Relaxed surfaces of SnCd2S4 (I-4)

Miller indices refer to the conventional cell with roughly a = 5.6 Å, c = 11.0 Å. A slab's termination, or an adsorbate's site, needn't be the most stable one. Unless it was free, the lattice is the bulk crystal's, which may come from another functional.

A (001) slab (12 Cd, 24 S and 6 Sn atoms), relaxed in r2SCAN+rVV10 with the first 24 atoms held:
42
Lattice="7.8252 0 0 0 7.8252 0 0 0 31.0986" pbc="T T F"
S 2.043 0.2 11.454
S 1.869 3.712 11.454
S 5.956 4.113 11.454
S 5.782 7.625 11.454
Cd 5.869 1.956 12.763
Cd 1.956 5.869 12.763
S 0.2 1.869 14.072
S 3.712 2.043 14.072
S 4.113 5.782 14.072
S 7.625 5.956 14.072
Sn 0 0 15.549
Cd 3.913 0 15.549
Cd 0 3.913 15.549
Sn 3.913 3.913 15.549
S 5.956 0.2 17.027
S 5.782 3.712 17.027
S 2.043 4.113 17.027
S 1.869 7.625 17.027
Cd 1.956 1.956 18.336
Cd 5.869 5.869 18.336
S 4.113 1.869 19.645
S 7.625 2.043 19.645
S 0.2 5.782 19.645
S 3.712 5.956 19.645
Cd 5.869 5.869 8.092
S 3.978 1.849 8.357
S 7.759 2.064 8.357
S 0.337 5.787 8.488
S 3.575 5.951 8.488
Sn 3.893 0.137 9.945
Cd 0.018 0.168 9.95
Cd 3.895 3.745 9.95
Sn 0.019 3.776 9.945
Cd 3.743 3.93 21.149
Cd 0.169 7.808 21.149
Sn 0.136 3.932 21.154
Sn 3.777 7.806 21.154
S 5.949 4.25 22.61
S 5.789 7.488 22.61
S 2.065 0.066 22.742
S 1.847 3.847 22.742
Cd 5.869 1.956 23.01

A (100) slab (8 Cd, 16 S and 4 Sn atoms), relaxed in r2SCAN+rVV10:
28
Lattice="5.5333 0 0 0 11.1458 0 0 0 25.8527" pbc="T T F"
S 4.055 9.955 6.739
S 1.468 6.759 7.058
Cd 0.034 8.608 7.999
Cd 3.094 10.741 8.743
Sn 2.408 6.023 9
S 4.326 1.449 10.038
S 1.342 4.113 9.951
S 4.218 7.094 10.006
S 1.347 9.58 10.135
Sn 0.045 11.097 11.448
Cd 2.789 2.757 11.563
Cd 5.429 5.532 11.59
S 4.076 9.624 12.655
S 1.584 6.981 12.854
S 1.182 1.408 12.999
S 4.224 4.051 13.198
Cd 5.511 8.33 14.289
Cd 2.871 11.105 14.262
Sn 2.722 5.524 14.405
S 1.42 4.008 15.717
S 4.081 1.521 15.847
S 3.974 7.022 15.815
S 1.425 9.686 15.902
Sn 0.359 0.45 16.853
Cd 5.206 5.168 17.11
Cd 2.733 3.035 17.854
S 1.299 1.186 18.795
S 4.245 4.382 19.113

A (001) slab (16 Cd, 32 S and 8 Sn atoms), relaxed in r2SCAN+rVV10 with the first 18 atoms held:
56
Lattice="7.8252 0 0 0 7.8252 0 0 0 36.6715" pbc="T T F"
Sn 0 0 15.549
Cd 3.913 0 15.549
Cd 0 3.913 15.549
Sn 3.913 3.913 15.549
S 5.956 0.2 17.027
S 5.782 3.712 17.027
S 2.043 4.113 17.027
S 1.869 7.625 17.027
Cd 1.956 1.956 18.336
Cd 5.869 5.869 18.336
S 4.113 1.869 19.645
S 7.625 2.043 19.645
S 0.2 5.782 19.645
S 3.712 5.956 19.645
Cd 0 0 21.122
Sn 3.913 0 21.122
Sn 0 3.913 21.122
Cd 3.913 3.913 21.122
Cd 5.869 5.869 8.089
S 3.923 1.851 8.263
S 7.815 2.061 8.263
S 0.355 5.794 8.403
S 3.557 5.944 8.403
Sn 3.8 0.144 9.85
Cd 0.006 0.169 9.863
Cd 3.906 3.743 9.863
Sn 0.112 3.769 9.85
S 6.007 4.11 11.286
S 5.731 7.628 11.286
S 1.993 0.209 11.43
S 1.92 3.704 11.43
Cd 5.869 1.956 12.665
Cd 1.956 5.869 12.727
S 0.18 1.873 14.045
S 3.733 2.04 14.045
S 4.117 5.785 14.05
S 7.621 5.953 14.05
S 2.041 0.204 22.621
S 1.872 3.709 22.621
S 5.952 4.092 22.627
S 5.786 7.645 22.627
Cd 1.956 5.869 23.945
Cd 5.869 1.956 24.007
S 4.121 5.832 25.242
S 7.616 5.906 25.242
S 0.198 1.819 25.385
S 3.715 2.094 25.385
Cd 7.656 3.919 26.808
Sn 4.056 4.025 26.821
Sn 7.682 7.713 26.821
Cd 4.082 7.819 26.808
S 2.031 4.268 28.269
S 1.881 7.47 28.269
S 5.974 0.011 28.409
S 5.764 3.902 28.409
Cd 1.956 1.956 28.582
